Relaxed structures: I4/mcm Mo5Si3(100) on Fm-3m TiN(100)

2 cells of Mo5Si3(100) on 10 of TiN(100), with [001] along [01-2]; the film is strained by −1.8% and −3.3% in the plane and +1.9% along its normal. The learned potential PET-MAD placed the film on the substrate, for up to three pairs of terminations. DFT then relaxed up to 6 Å on each side of the interface, with the rest of the substrate held and the rest of the film rigid, and the same atoms of each slab alone.

The interface (60 Mo, 60 N, 36 Si and 60 Ti atoms), relaxed in r2SCAN+rVV10:
216
Lattice="2.9929 8.9787 0 -8.9787 2.9929 0 0 0 40.32" pbc="T T F"
N -8.977 2.992 6.999
N -5.984 2.992 6.999
N -2.991 2.992 6.999
N 0.001 2.992 6.999
N -5.984 5.985 6.999
N -2.991 5.985 6.999
N 0.001 5.985 6.999
N -5.984 8.978 6.999
N -2.991 8.978 6.999
N 0.001 8.978 6.999
Ti -1.496 1.494 7.181
Ti -7.482 4.487 7.181
Ti -4.489 4.487 7.181
Ti -1.496 4.487 7.181
Ti 1.497 4.487 7.181
Ti -4.489 7.48 7.181
Ti -1.496 7.48 7.181
Ti 1.497 7.48 7.181
Ti -4.489 10.473 7.181
Ti -1.496 10.473 7.181
N -1.497 1.495 9.162
Ti -5.988 2.991 9.182
Ti -2.995 2.991 9.182
Ti -0.002 2.991 9.182
N -7.482 4.488 9.162
N -4.49 4.488 9.162
N -1.497 4.488 9.162
N 1.496 4.488 9.162
Ti -5.988 5.984 9.182
Ti -2.995 5.984 9.182
Ti -0.002 5.984 9.182
N -4.49 7.48 9.162
N -1.497 7.481 9.162
N 1.496 7.481 9.162
Ti -5.988 8.977 9.182
Ti -2.995 8.977 9.182
Ti -0.002 8.977 9.182
Ti 2.991 8.977 9.182
N -4.49 10.473 9.162
N -1.497 10.473 9.162
Ti -1.499 1.496 11.262
N -5.986 2.992 11.292
N -2.993 2.992 11.292
N 0 2.992 11.292
Ti -7.485 4.489 11.262
Ti -4.492 4.489 11.262
Ti -1.499 4.489 11.262
Ti 1.494 4.489 11.262
N -5.986 5.984 11.292
N -2.993 5.984 11.292
N 0 5.984 11.292
Ti -4.492 7.482 11.262
Ti -1.499 7.482 11.262
Ti 1.494 7.482 11.262
N -5.986 8.977 11.292
N -2.993 8.977 11.292
N 0 8.977 11.292
N 2.992 8.977 11.292
Ti -4.492 10.475 11.262
Ti -1.499 10.475 11.262
N -1.502 1.496 13.341
N -7.482 4.494 13.331
N -4.492 10.466 13.344
Ti -5.989 2.998 13.388
Ti -3.002 3.009 13.405
Ti 0.005 3.006 13.407
N -4.492 4.501 13.396
N -1.504 4.495 13.378
Ti -5.983 5.995 13.38
Ti -2.999 5.999 13.421
Ti -0.003 5.983 13.423
N -7.48 7.485 13.406
N -4.491 7.48 13.41
N -1.499 7.478 13.411
N 1.494 7.476 13.385
Ti -5.991 8.963 13.402
Ti -2.994 8.969 13.411
Ti -0.008 8.965 13.39
N -1.499 10.471 13.359
Ti -5.979 11.966 13.382
Ti -1.538 1.5 15.427
N -5.991 2.999 15.431
Ti -1.503 4.509 15.416
Ti -7.461 4.552 15.393
N 2.984 8.971 15.435
Ti -4.506 10.419 15.414
Ti -4.454 1.523 15.466
N -2.992 3.023 15.515
N -0.012 3.008 15.471
Ti -4.49 4.513 15.539
Ti 1.476 7.445 15.517
N -2.983 8.968 15.512
N -0.005 8.975 15.479
Ti 1.487 4.51 15.569
N -5.99 5.993 15.582
N -2.978 5.979 15.612
N -0.02 5.978 15.608
Ti -4.5 7.431 15.6
Ti -1.491 7.471 15.568
N -5.989 8.964 15.563
Ti -8.925 3.008 17.437
Ti -6.13 2.982 17.421
N -7.53 4.485 17.437
N -1.481 1.511 17.497
Ti -0.005 2.816 17.475
Ti 0.065 9.067 17.533
N -4.478 10.474 17.466
N -4.493 1.546 17.583
Ti -3.05 2.931 17.619
N -4.446 7.471 17.642
N 1.535 7.539 17.635
Ti -2.924 9.097 17.574
N -4.536 4.439 17.701
N 1.398 4.482 17.693
N -1.435 7.57 17.715
Ti -5.925 9.032 17.696
Ti -3.02 5.923 17.779
Ti 0.066 6.14 17.788
Ti -6.036 5.961 17.924
N -1.516 4.46 18.507
Mo 0.389 4.064 19.641
Mo -4.016 7.665 19.643
Mo -5.117 3.592 19.674
Mo 1.799 8.173 19.661
Mo -1.208 8.058 19.883
Si -7.649 2.832 20.129
Mo -3.256 1.28 20.278
Mo -2.329 3.487 20.333
Si -7.069 5.104 20.262
Si -5.407 9.571 20.306
Mo -1.697 5.809 20.378
Si -6.266 7.337 20.385
Mo -3.017 10.03 21.05
Mo -0.441 1.572 21.058
Mo 1.099 6.155 21.123
Mo -4.565 5.524 21.164
Si -2.809 7.495 21.938
Si 0.762 8.632 21.916
Si -4.297 2.93 21.969
Si -0.581 4.188 22.046
Mo -6.628 3.686 22.486
Mo -7.269 6.396 22.515
Mo -5.133 8.227 22.521
Mo -5.832 10.957 22.501
Mo -2.149 2.181 23.035
Mo -2.795 4.899 23.028
Mo -1.327 9.422 23.028
Mo -0.676 6.731 23.06
Si 0.152 1.462 23.563
Si -5.084 5.679 23.623
Si 1.627 5.938 23.599
Si -3.618 10.187 23.559
Mo -4.881 3.115 24.45
Mo -3.374 7.615 24.44
Mo 1.412 8.513 24.424
Mo -0.098 4.012 24.48
Si -3.233 1.327 25.236
Mo -7.721 2.82 25.23
Si -2.485 3.572 25.233
Mo -6.973 5.065 25.241
Si -1.737 5.816 25.236
Mo -6.225 7.31 25.23
Si -0.988 8.061 25.233
Mo -5.476 9.554 25.241
Mo -0.843 1.779 26.002
Mo -4.127 5.362 26.002
Mo 0.654 6.268 26.002
Mo -2.63 9.851 26.002
Si -5.831 3.416 26.874
Si 0.863 3.721 26.872
Si -4.334 7.905 26.874
Si 2.359 8.211 26.872
Mo -3.534 2.676 27.437
Mo -1.432 4.464 27.432
Mo -2.038 7.165 27.437
Mo 0.064 8.953 27.432
Mo -8.027 4.173 27.94
Mo -5.923 5.961 27.943
Mo -6.53 8.663 27.94
Mo -4.426 10.451 27.943
Si -1.342 1.942 28.477
Si -3.628 5.198 28.478
Si 0.155 6.431 28.477
Si -2.131 9.687 28.478
Mo -5.32 3.27 29.373
Mo 0.352 3.876 29.37
Mo -3.824 7.759 29.373
Mo 1.848 8.365 29.37
Mo -3.234 1.325 30.125
Si -7.722 2.828 30.107
Mo -2.485 3.569 30.126
Si -6.975 5.072 30.108
Mo -1.737 5.814 30.125
Si -6.226 7.317 30.107
Mo -0.988 8.059 30.126
Si -5.478 9.561 30.108
Mo -0.387 1.627 30.864
Mo -4.583 5.52 30.863
Mo 1.11 6.116 30.864
Mo -3.086 10.01 30.863
Si -4.362 2.946 31.837
Si -0.604 4.19 31.83
Si -2.866 7.435 31.837
Si 0.892 8.679 31.83
Mo -6.671 3.728 32.244
Mo -7.27 6.421 32.246
Mo -5.175 8.217 32.244
Mo -5.774 10.911 32.246
Mo -2.119 2.193 32.672
Mo -2.852 4.93 32.673
Mo -0.622 6.683 32.672
Mo -1.355 9.419 32.673
Si 0.172 1.447 33.372
Si -5.129 5.708 33.37
Si 1.669 5.936 33.372
Si -3.633 10.197 33.37

The strained slab of I4/mcm Mo5Si3(100) alone (60 Mo and 36 Si atoms), relaxed in r2SCAN+rVV10:
96
Lattice="2.9929 8.9787 0 -8.9787 2.9929 0 0 0 26.88" pbc="T T F"
Mo -5.265 3.257 6.673
Mo 0.297 3.897 6.674
Mo -3.769 7.746 6.673
Mo 1.794 8.387 6.674
Si -7.722 2.83 6.898
Si -6.973 5.073 6.897
Si -6.226 7.319 6.898
Si -5.477 9.563 6.896
Mo -3.232 1.333 7.272
Mo -2.484 3.578 7.273
Mo -1.735 5.823 7.272
Mo -0.988 8.068 7.273
Mo -0.417 1.643 7.882
Mo -4.551 5.513 7.88
Mo 1.08 6.132 7.882
Mo -3.054 10.003 7.88
Si -4.342 2.95 8.909
Si -0.625 4.206 8.909
Si -2.845 7.44 8.909
Si 0.871 8.695 8.909
Mo -6.706 3.738 9.243
Mo -7.241 6.409 9.243
Mo -5.209 8.227 9.243
Mo -5.744 10.899 9.243
Mo -2.131 2.214 9.896
Mo -2.837 4.943 9.896
Mo -0.634 6.703 9.896
Mo -1.34 9.432 9.896
Si 0.14 1.459 10.408
Si -5.107 5.697 10.407
Si 1.636 5.948 10.408
Si -3.611 10.186 10.407
Mo -4.897 3.134 11.295
Mo -0.071 4.022 11.295
Mo -3.4 7.624 11.295
Mo 1.425 8.511 11.295
Si -3.233 1.335 12.063
Mo -7.721 2.828 12.057
Si -2.485 3.58 12.06
Mo -6.972 5.072 12.068
Si -1.736 5.824 12.063
Mo -6.224 7.317 12.057
Si -0.988 8.069 12.06
Mo -5.476 9.562 12.068
Mo -0.843 1.787 12.829
Mo -4.126 5.369 12.829
Mo 0.654 6.276 12.829
Mo -2.63 9.859 12.829
Si -5.831 3.423 13.701
Si 0.863 3.729 13.699
Si -4.334 7.913 13.701
Si 2.359 8.218 13.699
Mo -3.534 2.683 14.265
Mo -1.432 4.472 14.26
Mo -2.038 7.173 14.265
Mo 0.064 8.961 14.26
Mo -8.026 4.181 14.767
Mo -5.922 5.969 14.77
Mo -6.53 8.67 14.767
Mo -4.426 10.458 14.77
Si -1.341 1.949 15.305
Si -3.627 5.205 15.305
Si 0.155 6.439 15.305
Si -2.131 9.695 15.305
Mo -5.32 3.277 16.2
Mo 0.352 3.884 16.197
Mo -3.824 7.767 16.2
Mo 1.848 8.373 16.197
Si -7.722 2.835 16.934
Si -6.975 5.079 16.936
Si -6.225 7.325 16.934
Si -5.478 9.568 16.936
Mo -3.234 1.332 16.952
Mo -2.484 3.577 16.954
Mo -1.737 5.822 16.952
Mo -0.988 8.066 16.954
Mo -0.386 1.635 17.692
Mo -4.583 5.528 17.69
Mo 1.11 6.124 17.692
Mo -3.086 10.017 17.69
Si -4.362 2.954 18.664
Si -0.604 4.197 18.657
Si -2.866 7.443 18.664
Si 0.893 8.687 18.657
Mo -6.671 3.736 19.072
Mo -7.27 6.429 19.073
Mo -5.174 8.225 19.072
Mo -5.774 10.918 19.073
Mo -2.119 2.201 19.499
Mo -2.852 4.937 19.5
Mo -0.622 6.691 19.499
Mo -1.355 9.427 19.5
Si 0.172 1.455 20.199
Si -5.129 5.715 20.197
Si 1.669 5.944 20.199
Si -3.632 10.205 20.197

The interface (60 Mo, 60 N, 36 Si and 60 Ti atoms), relaxed in r2SCAN+rVV10:
216
Lattice="2.9929 8.9787 0 -8.9787 2.9929 0 0 0 40.32" pbc="T T F"
N -8.977 2.992 7.181
N -5.984 2.992 7.181
N -2.991 2.992 7.181
N 0.001 2.992 7.181
N -5.984 5.985 7.181
N -2.991 5.985 7.181
N 0.001 5.985 7.181
N -5.984 8.978 7.181
N -2.991 8.978 7.181
N 0.001 8.978 7.181
Ti -1.496 1.494 7.364
Ti -7.482 4.487 7.364
Ti -4.489 4.487 7.364
Ti -1.496 4.487 7.364
Ti 1.497 4.487 7.364
Ti -4.489 7.48 7.364
Ti -1.496 7.48 7.364
Ti 1.497 7.48 7.364
Ti -4.489 10.473 7.364
Ti -1.496 10.473 7.364
N -1.497 1.495 9.345
N -7.482 4.488 9.345
N -4.49 4.488 9.345
N -1.497 4.488 9.345
N 1.496 4.488 9.345
N -4.49 7.48 9.345
N -1.497 7.481 9.345
N 1.496 7.481 9.345
N -4.49 10.473 9.345
N -1.497 10.473 9.345
Ti -5.988 2.991 9.365
Ti -2.995 2.991 9.365
Ti -0.002 2.991 9.365
Ti -5.988 5.984 9.365
Ti -2.995 5.984 9.365
Ti -0.002 5.984 9.365
Ti -5.988 8.977 9.365
Ti -2.995 8.977 9.365
Ti -0.002 8.977 9.365
Ti 2.991 8.977 9.365
Ti -1.499 1.496 11.445
Ti -7.485 4.489 11.445
Ti -4.492 4.489 11.445
Ti -1.499 4.489 11.445
Ti 1.494 4.489 11.445
Ti -4.492 7.482 11.445
Ti -1.499 7.482 11.445
Ti 1.494 7.482 11.445
Ti -4.492 10.475 11.445
Ti -1.499 10.475 11.445
N -5.986 2.992 11.475
N -2.993 2.992 11.475
N 0 2.992 11.475
N -5.986 5.984 11.475
N -2.993 5.984 11.475
N 0 5.984 11.475
N -5.986 8.977 11.475
N -2.993 8.977 11.475
N 0 8.977 11.475
N 2.992 8.977 11.475
N -7.482 4.487 13.527
N -4.486 4.494 13.521
N -1.495 4.498 13.535
N -1.491 1.491 13.559
Ti -5.982 2.979 13.583
Ti -2.981 2.982 13.567
Ti 0.005 3 13.582
N 1.495 4.505 13.563
Ti -5.995 6.013 13.577
Ti -2.997 6.016 13.572
Ti 0.01 6.006 13.602
N -4.493 7.496 13.566
N -1.494 7.49 13.577
N 1.498 7.486 13.596
Ti -5.99 8.986 13.574
Ti -2.998 8.976 13.599
Ti 0 8.971 13.591
Ti 2.986 8.962 13.589
N -4.493 10.473 13.56
N -1.492 10.465 13.58
N -2.98 2.992 15.619
Ti -7.474 4.468 15.609
Ti -4.464 4.508 15.604
Ti -1.509 4.525 15.635
N -5.993 6 15.649
N -0.002 0.004 15.721
Ti -1.478 1.489 15.663
N -5.974 2.99 15.658
N 0.01 3.008 15.654
N -3.003 6.006 15.71
N 0.007 6.009 15.73
Ti -7.459 7.544 15.673
Ti -4.494 7.513 15.713
Ti -1.511 7.478 15.711
Ti 1.51 7.487 15.737
N -3.002 8.981 15.724
Ti -1.49 10.432 15.735
Ti -4.513 10.459 15.674
N -5.995 8.992 15.769
N 0.016 8.978 15.787
Ti -2.938 2.971 17.647
N -4.5 4.493 17.647
Ti 0.04 3.001 17.693
Ti -5.91 3.103 17.681
N -7.445 4.513 17.681
N -1.475 4.522 17.659
Ti -6.042 5.939 17.673
Ti -8.868 3.085 17.811
Ti -0.042 5.919 17.803
N -4.538 7.462 17.805
N -1.574 7.485 17.805
Ti -3.05 9.012 17.836
N -4.456 10.497 17.768
N -4.45 1.492 17.85
N -1.438 1.547 17.85
N 1.478 4.498 17.851
Ti -3.048 5.829 17.88
N 1.473 7.483 18.014
Ti 0.135 9.039 17.98
Ti -6.045 9.028 18.271
Si -1.643 7.574 19.637
Si -4.083 10.901 19.65
Si -5.037 7.004 19.745
Mo -4.482 1.591 19.936
Si -3.066 3.769 19.908
Mo -1.101 2.156 20.026
Mo 1.384 4.237 20.017
Mo 0.719 6.988 20.283
Mo 2.691 8.671 20.449
Mo -5.43 4.033 20.813
Mo -3.618 8.729 20.764
Mo -3.174 5.904 20.885
Si -0.89 4.945 21.033
Si -7.74 4.806 21.116
Si -6.065 9.133 21.182
Si 0.393 9.478 21.247
Mo -2.653 3.06 22.201
Mo -5.918 6.705 22.205
Mo -1.139 7.627 22.198
Mo -4.433 11.201 22.215
Mo 0.168 3.392 22.826
Mo -0.588 1.145 22.928
Si -5.03 2.661 22.878
Si -4.284 4.91 22.942
Mo 0.94 5.623 22.866
Mo 1.702 7.862 22.946
Si -2.751 9.427 22.94
Si -3.533 7.188 22.969
Mo -6.689 4.462 23.701
Mo -1.863 5.338 23.662
Mo -5.186 8.957 23.692
Mo -0.389 9.836 23.711
Si -6.914 7.001 24.549
Si -1.674 2.814 24.573
Si -0.195 7.25 24.563
Si -5.387 11.524 24.58
Mo -3.988 3.551 25.128
Mo -4.594 6.252 25.133
Mo -2.492 8.04 25.128
Mo -3.097 10.741 25.133
Mo 0.5 2.055 25.638
Mo -0.107 4.757 25.636
Mo 1.996 6.545 25.638
Mo 1.389 9.246 25.636
Si -6.183 4.305 26.198
Si -2.402 5.497 26.198
Si -4.687 8.795 26.198
Si -0.905 9.986 26.198
Mo -2.194 2.954 27.07
Mo -6.391 6.851 27.069
Mo -0.697 7.443 27.07
Mo -4.895 11.341 27.069
Si -0.551 1.162 27.838
Mo -5.04 2.656 27.832
Si 0.197 3.407 27.835
Mo -4.291 4.9 27.843
Si 0.945 5.652 27.838
Mo -3.543 7.145 27.832
Si 1.693 7.897 27.835
Mo -2.795 9.39 27.843
Mo -7.129 4.603 28.563
Mo -1.455 5.202 28.563
Mo -5.633 9.092 28.563
Mo 0.042 9.692 28.563
Si -3.155 3.272 29.501
Si -5.427 6.531 29.498
Si -1.659 7.762 29.501
Si -3.93 11.02 29.498
Mo -0.869 2.517 29.994
Mo 1.267 4.299 29.991
Mo 0.627 7.007 29.994
Mo 2.764 8.788 29.991
Mo -5.292 3.99 30.618
Mo -3.292 5.816 30.621
Mo -3.795 8.479 30.618
Mo -1.796 10.306 30.621
Si -7.633 4.771 30.965
Si -0.95 5.038 30.965
Si -6.137 9.26 30.965
Si 0.547 9.527 30.965
Mo -2.645 3.106 32.017
Mo -5.935 6.701 32.011
Mo -1.149 7.595 32.017
Mo -4.439 11.191 32.011
Mo -0.551 1.162 32.559
Mo 0.198 3.407 32.559
Mo 0.945 5.652 32.559
Mo 1.694 7.896 32.559
Si -5.038 2.657 32.96
Si -4.293 4.904 32.959
Si -3.542 7.146 32.96
Si -2.796 9.394 32.959
Mo -6.771 4.481 33.217
Mo -1.809 5.317 33.218
Mo -5.275 8.97 33.217
Mo -0.313 9.807 33.218

The strained slab of I4/mcm Mo5Si3(100) alone (60 Mo and 36 Si atoms), relaxed in r2SCAN+rVV10:
96
Lattice="2.9929 8.9787 0 -8.9787 2.9929 0 0 0 26.88" pbc="T T F"
Si -3.209 3.377 6.635
Si -5.27 6.555 6.636
Si -1.712 7.867 6.635
Si -3.773 11.044 6.636
Mo -0.938 2.616 7.346
Mo 1.437 4.319 7.346
Mo 0.559 7.105 7.346
Mo 2.933 8.808 7.346
Mo -5.332 4.083 7.784
Mo -3.146 5.85 7.784
Mo -3.836 8.572 7.784
Mo -1.649 10.339 7.784
Si -7.641 4.851 8.217
Si -0.839 5.078 8.216
Si -6.144 9.341 8.217
Si 0.658 9.567 8.217
Mo -2.6 3.172 9.133
Mo -5.88 6.759 9.134
Mo -1.103 7.661 9.133
Mo -4.384 11.248 9.134
Mo -0.498 1.223 9.942
Si -4.988 2.721 9.915
Mo 0.249 3.468 9.942
Si -4.24 4.965 9.915
Mo 0.998 5.712 9.942
Si -3.492 7.21 9.915
Mo 1.746 7.957 9.942
Si -2.744 9.455 9.915
Mo -6.623 4.513 10.672
Mo -1.857 5.417 10.67
Mo -5.127 9.002 10.672
Mo -0.36 9.906 10.67
Si -1.649 2.854 11.559
Si -6.83 7.074 11.559
Si -0.153 7.344 11.559
Si -5.333 11.564 11.559
Mo -3.936 3.614 12.108
Mo -4.541 6.314 12.113
Mo -2.44 8.103 12.108
Mo -3.045 10.804 12.113
Mo 0.553 2.118 12.619
Mo -0.055 4.819 12.616
Mo 2.049 6.607 12.619
Mo 1.442 9.309 12.616
Si -6.13 4.368 13.179
Si -2.349 5.559 13.178
Si -4.634 8.857 13.179
Si -0.853 10.048 13.178
Mo -6.339 6.914 14.05
Mo -4.843 11.403 14.05
Mo -2.141 3.016 14.051
Mo -0.645 7.505 14.051
Si -0.499 1.225 14.819
Mo -4.987 2.718 14.812
Si 0.249 3.47 14.815
Mo -4.239 4.963 14.823
Si 0.997 5.714 14.819
Mo -3.491 7.207 14.812
Si 1.746 7.959 14.815
Mo -2.742 9.452 14.823
Mo -7.077 4.665 15.544
Mo -1.402 5.265 15.543
Mo -5.58 9.155 15.544
Mo 0.094 9.754 15.543
Si -3.103 3.335 16.481
Si -5.374 6.593 16.479
Si -1.606 7.824 16.481
Si -3.878 11.083 16.479
Mo -0.817 2.58 16.974
Mo 1.32 4.361 16.971
Mo 0.68 7.069 16.974
Mo 2.816 8.851 16.971
Mo -5.239 4.052 17.598
Mo -3.24 5.879 17.601
Mo -3.743 8.541 17.598
Mo -1.744 10.368 17.601
Si -7.581 4.833 17.946
Si -0.897 5.1 17.945
Si -6.084 9.323 17.946
Si 0.599 9.59 17.945
Mo -2.593 3.168 18.997
Mo -5.883 6.764 18.992
Mo -1.097 7.657 18.997
Mo -4.386 11.253 18.992
Mo -0.499 1.225 19.539
Mo 0.251 3.469 19.539
Mo 0.998 5.714 19.539
Mo 1.747 7.959 19.539
Si -4.986 2.72 19.94
Si -4.24 4.967 19.939
Si -3.489 7.209 19.94
Si -2.743 9.456 19.939
Mo -6.719 4.544 20.197
Mo -1.757 5.38 20.198
Mo -5.223 9.033 20.197
Mo -0.26 9.869 20.198

The interface (60 Mo, 60 N, 36 Si and 60 Ti atoms), relaxed in r2SCAN+rVV10:
216
Lattice="2.9929 8.9787 0 -8.9787 2.9929 0 0 0 40.32" pbc="T T F"
N -8.977 2.992 6.539
N -5.984 2.992 6.539
N -2.991 2.992 6.539
N 0.001 2.992 6.539
N -5.984 5.985 6.539
N -2.991 5.985 6.539
N 0.001 5.985 6.539
N -5.984 8.978 6.539
N -2.991 8.978 6.539
N 0.001 8.978 6.539
Ti -1.496 1.494 6.722
Ti -7.482 4.487 6.722
Ti -4.489 4.487 6.722
Ti -1.496 4.487 6.722
Ti 1.497 4.487 6.722
Ti -4.489 7.48 6.722
Ti -1.496 7.48 6.722
Ti 1.497 7.48 6.722
Ti -4.489 10.473 6.722
Ti -1.496 10.473 6.722
N -1.497 1.495 8.702
Ti -5.988 2.991 8.723
Ti -2.995 2.991 8.723
Ti -0.002 2.991 8.723
N -7.482 4.488 8.702
N -4.49 4.488 8.702
N -1.497 4.488 8.702
N 1.496 4.488 8.702
Ti -5.988 5.984 8.723
Ti -2.995 5.984 8.723
Ti -0.002 5.984 8.723
N -4.49 7.48 8.702
N -1.497 7.481 8.702
N 1.496 7.481 8.702
Ti -5.988 8.977 8.723
Ti -2.995 8.977 8.723
Ti -0.002 8.977 8.723
Ti 2.991 8.977 8.723
N -4.49 10.473 8.702
N -1.497 10.473 8.702
Ti -1.499 1.496 10.803
N -5.986 2.992 10.832
N -2.993 2.992 10.832
N 0 2.992 10.832
Ti -7.485 4.489 10.803
Ti -4.492 4.489 10.803
Ti -1.499 4.489 10.803
Ti 1.494 4.489 10.803
N -5.986 5.984 10.832
N -2.993 5.984 10.832
N 0 5.984 10.832
Ti -4.492 7.482 10.803
Ti -1.499 7.482 10.803
Ti 1.494 7.482 10.803
N -5.986 8.977 10.832
N -2.993 8.977 10.832
N 0 8.977 10.832
N 2.992 8.977 10.832
Ti -4.492 10.475 10.803
Ti -1.499 10.475 10.803
N -1.498 1.497 12.914
Ti -5.988 2.993 12.944
N -7.484 4.491 12.92
N -4.491 4.486 12.917
N -1.497 4.488 12.896
N 1.491 4.49 12.891
Ti -5.981 5.991 12.947
Ti -2.995 5.981 12.946
N -4.49 7.482 12.922
N -1.494 7.482 12.89
N 1.494 7.483 12.895
Ti -5.986 8.986 12.948
Ti -2.999 8.973 12.943
N -4.49 10.478 12.914
N -1.498 10.473 12.921
Ti -2.991 2.994 12.968
Ti -0.009 2.986 12.966
Ti -0.002 5.986 12.953
Ti 0.008 8.985 12.966
Ti 2.987 8.979 12.97
Ti -4.504 1.506 15.049
Ti -1.5 1.502 15.039
N -5.987 2.994 15.004
Ti -7.468 4.485 15.046
Ti -1.502 4.458 14.993
N -5.99 5.991 15.017
N -2.98 5.988 15.015
N 0 5.987 15.032
Ti -7.482 7.473 14.981
Ti -1.496 7.495 14.98
Ti 1.499 7.513 14.993
N -6.001 8.977 15.019
N -2.989 8.974 15.017
Ti -4.489 10.435 15.049
N 0 0.004 15.086
N -2.999 2.993 15.091
N -0.003 2.983 15.076
Ti -4.494 4.527 15.059
Ti -4.489 7.484 15.054
N 0.003 8.992 15.078
Ti -6.014 2.977 17
Ti -2.791 5.916 17.029
Ti 0.001 5.987 17.013
Ti -6.065 6.081 17.047
Ti -6.181 9.053 17.036
Ti -0.002 0.02 17.124
Ti -3.002 2.979 17.142
Ti -0.026 3.003 17.087
N 1.457 4.513 17.119
N -1.455 7.462 17.111
Ti -2.904 8.894 17.053
Ti 0.029 8.971 17.093
N -1.497 1.5 17.206
N -7.446 4.5 17.218
N -1.456 4.464 17.167
N -4.461 4.59 17.194
N 1.457 7.51 17.171
N -4.529 10.386 17.18
N -1.531 10.473 17.206
N -4.487 7.489 17.318
Mo -4.268 6.168 19.128
Mo -4.646 8.843 19.124
Mo -6.45 4.404 19.218
Mo -2.388 10.587 19.228
Si -3.942 3.628 20.04
Si -6.5 6.959 20.037
Si -2.396 8.037 20.025
Si -4.907 11.371 20.044
Mo -2.413 5.578 20.913
Mo -6.46 9.423 20.922
Mo -8.004 4.948 21.023
Mo -0.859 10.04 21.025
Si -1.44 1.512 21.487
Si -0.716 3.772 21.465
Si 0.054 6.002 21.453
Si 0.829 8.232 21.472
Mo -5.924 3.009 21.713
Mo -5.197 5.262 21.715
Mo -4.438 7.5 21.71
Mo -3.668 9.737 21.706
Mo -3.063 3.311 22.449
Mo -7.306 7.216 22.441
Mo -1.562 7.781 22.435
Mo -5.799 11.686 22.447
Si -3.293 5.872 23.335
Si -5.571 9.13 23.339
Si -7.069 4.63 23.362
Si -1.796 10.363 23.363
Mo -0.405 2.413 23.824
Mo -0.988 5.105 23.805
Mo 1.1 6.897 23.803
Mo 0.52 9.59 23.824
Mo -4.842 3.898 24.385
Mo -5.525 6.622 24.375
Mo -3.343 8.376 24.374
Mo -4.022 11.1 24.384
Si -2.563 3.135 24.94
Si 1.172 4.378 24.938
Si -1.06 7.627 24.936
Si 2.677 8.868 24.938
Mo -7.573 4.802 25.808
Mo -2.791 5.707 25.807
Mo -6.076 9.292 25.808
Mo -1.295 10.197 25.807
Mo -1.439 1.511 26.57
Si -5.93 3.011 26.576
Mo -0.691 3.756 26.581
Si -5.182 5.256 26.573
Mo 0.057 6.001 26.57
Si -4.434 7.5 26.576
Mo 0.806 8.245 26.581
Si -3.685 9.745 26.573
Mo -3.54 3.463 27.342
Mo -6.824 7.046 27.343
Mo -2.043 7.952 27.342
Mo -5.327 11.535 27.343
Si 0.451 2.107 28.214
Si -1.835 5.405 28.213
Si 1.947 6.596 28.214
Si -0.338 9.895 28.213
Mo -6.247 4.364 28.755
Mo -4.112 6.147 28.752
Mo -4.751 8.854 28.755
Mo -2.616 10.636 28.752
Mo -1.699 2.85 29.32
Mo 0.315 4.666 29.324
Mo -0.203 7.339 29.32
Mo 1.812 9.155 29.324
Si -4.027 3.622 29.779
Si -6.336 6.886 29.78
Si -2.531 8.112 29.779
Si -4.839 11.375 29.78
Mo -8.039 4.961 30.717
Mo -2.324 5.553 30.719
Mo -6.543 9.45 30.717
Mo -0.827 10.042 30.719
Mo -5.931 3.011 31.432
Mo -5.18 5.255 31.433
Mo -4.434 7.5 31.432
Mo -3.684 9.744 31.433
Si -1.438 1.517 31.67
Si -0.69 3.759 31.672
Si 0.059 6.006 31.67
Si 0.806 8.248 31.672
Mo -3.132 3.327 32.145
Mo -1.636 7.816 32.145
Mo -7.228 7.182 32.152
Mo -5.731 11.672 32.152
Si -7.212 4.685 33.178
Si -3.157 5.827 33.173
Si -5.716 9.174 33.178
Si -1.661 10.316 33.173
Mo -4.923 3.923 33.833
Mo -5.44 6.591 33.837
Mo -3.427 8.412 33.833
Mo -3.943 11.081 33.837
